Relaxed structures from a DFT study of an O vacancy holding one H in amorphous Ga-Zn oxide (Ga:Zn = 1:5)

They can include metastable forms and reference structures, such as a clean host or a free molecule. Learned potentials proposed many of the starting structures, and made any amorphous part.

A periodic cell (Ga12HO77Zn60, charge +1), relaxed in HSE06:
150
Lattice="12.2873 0 0 0 12.2873 0 0 0 12.2873" pbc="T T T"
Zn 8.23 0.6 0.127
Zn 0.791 2.489 0.124
Zn 9.973 3.365 0.074
H 2.975 3.629 0.129
Zn 11.395 5.635 0.053
O 7.265 8.583 0.128
Zn 2.339 12.09 0.211
O 9.854 6.989 0.311
Zn 11.344 0.488 0.382
O 4.987 10.896 0.42
O 0.934 6.202 0.537
Zn 3.711 9.61 0.54
O 3.707 1.117 0.775
O 2.307 3.493 0.812
O 8.711 2.284 1
O 12.199 8.91 1.02
Zn 8.651 5.604 1.078
O 4.045 6.017 1.067
Zn 9.198 10.236 1.305
O 7.679 11.483 1.384
Zn 1.388 7.752 1.509
O 10.596 11.518 1.598
O 10.376 4.741 1.684
Zn 5.446 4.787 1.687
O 12.134 1.725 1.806
Zn 2.177 5.22 1.757
Zn 10.732 7.832 1.83
Zn 4.754 12.118 1.845
O 2.935 8.658 1.904
O 7.075 5.943 2.042
Zn 7.184 7.985 1.991
O 1.671 11.407 1.961
Zn 12.219 10.527 2.054
Zn 3.213 2.304 2.218
Zn 11.642 3.431 2.522
Zn 4.173 7.24 2.635
O 9.058 8.723 2.552
O 5.58 8.502 2.838
O 5.927 0.899 3.011
Zn 8.668 2.532 2.96
O 4.494 3.553 3.003
Zn 0.909 0.559 3.07
Zn 2.469 10.062 3.192
Ga 7.327 11.99 3.177
O 0.858 4.324 3.268
O 2.531 6.338 3.375
O 4.1 11.106 3.535
Zn 10.351 12.183 3.482
O 11.178 6.989 3.572
O 8.74 0.711 3.717
Zn 10.082 5.33 3.677
O 2.394 1.541 3.841
O 7.223 3.491 3.789
Ga 5.733 2.494 3.937
O 11.991 11.435 3.851
O 10.246 3.357 3.986
Zn 7.028 5.434 4.004
Zn 0.699 6.218 4.108
Ga 5.255 9.742 4.113
Zn 3.659 4.958 4.247
Zn 9.5 8.054 4.312
O 6.927 10.543 4.256
O 5.256 5.965 4.482
O 1.554 9.082 4.557
Zn 1.377 3.087 4.693
O 8.662 6.268 4.712
Zn 3.538 0.257 4.84
Zn 0.567 10.457 5.348
O 4.996 1.956 5.575
Ga 10.575 2.648 5.637
O 4.562 8.854 5.586
O 2.795 4.026 5.7
O 0.64 6.205 6.022
O 10.337 0.816 6.123
O 0.022 2.847 6.063
Zn 4.977 6.971 6.073
Zn 2.484 8.399 6.093
O 9.053 8.801 6.111
Zn 7.586 10.251 6.055
O 1.165 12.24 6.074
O 4.206 11.586 6.428
O 7.481 12.18 6.482
O 8.989 2.956 6.588
Zn 8.262 6.773 6.589
Ga 3.888 2.929 6.721
O 11.512 10.543 6.794
Ga 11.831 0.074 6.913
Zn 5.682 0.464 6.853
Zn 11.371 6.419 6.869
Ga 8.68 1.111 6.99
Zn 2.007 5.295 7.067
O 3.221 6.859 7.125
O 6.491 6.659 7.286
Zn 4.643 9.846 7.302
Ga 10.22 9.447 7.404
Zn 2.489 11.762 7.402
O 2.804 1.744 7.603
O 9.73 5.809 7.583
O 6.633 9.539 7.641
O 2.1 9.717 7.553
Zn 0.955 2.416 7.734
O 4.398 4.071 8.034
O 11.28 8.071 8.041
Ga 9.151 4.057 8.085
Zn 5.945 5.052 8.357
O 12.047 0.916 8.563
O 1.351 4.128 8.624
Zn 0.581 9.145 8.577
O 5.525 0.877 8.716
O 8.541 1.154 8.821
Zn 6.125 7.872 8.849
O 9.466 10.4 8.781
O 7.603 4.292 8.932
O 10.528 3.345 9.023
Zn 3.226 7.315 9.036
Zn 7.553 10.4 8.972
O 4.426 8.9 9.08
Zn 3.707 1.321 9.368
Zn 10.377 6.894 9.36
O 2.652 11.913 9.35
Zn 10.341 1.53 9.57
Zn 3.147 3.894 9.576
Ga 6.974 0.769 9.774
Zn 12.039 4.24 9.765
Zn 3.056 10.052 9.821
O 8.627 7.42 9.922
Zn 0.821 12.191 9.918
O 1.588 8.236 10.049
O 5.884 6.318 10.07
O 12.047 10.48 10.082
Zn 7.726 5.679 10.308
O 3.06 5.754 10.3
O 11.743 6.069 10.378
Ga 10.248 10.873 10.401
O 7.332 11.356 10.537
Zn 1.344 6.471 10.882
O 10.054 0.331 11.129
O 6.703 1.529 11.413
Zn 4.653 5.758 11.495
Zn 0.65 9.394 11.489
Zn 4.602 2.17 11.575
Ga 8.825 8.159 11.579
O 2.365 10.316 11.639
O 0.765 0.697 11.683
O 11.717 3.613 11.666
O 8.515 4.6 11.701
O 9.711 9.751 11.723
Zn 7.194 3.274 12.021
Zn 6.676 10.408 12.128
O 5.379 3.899 12.212
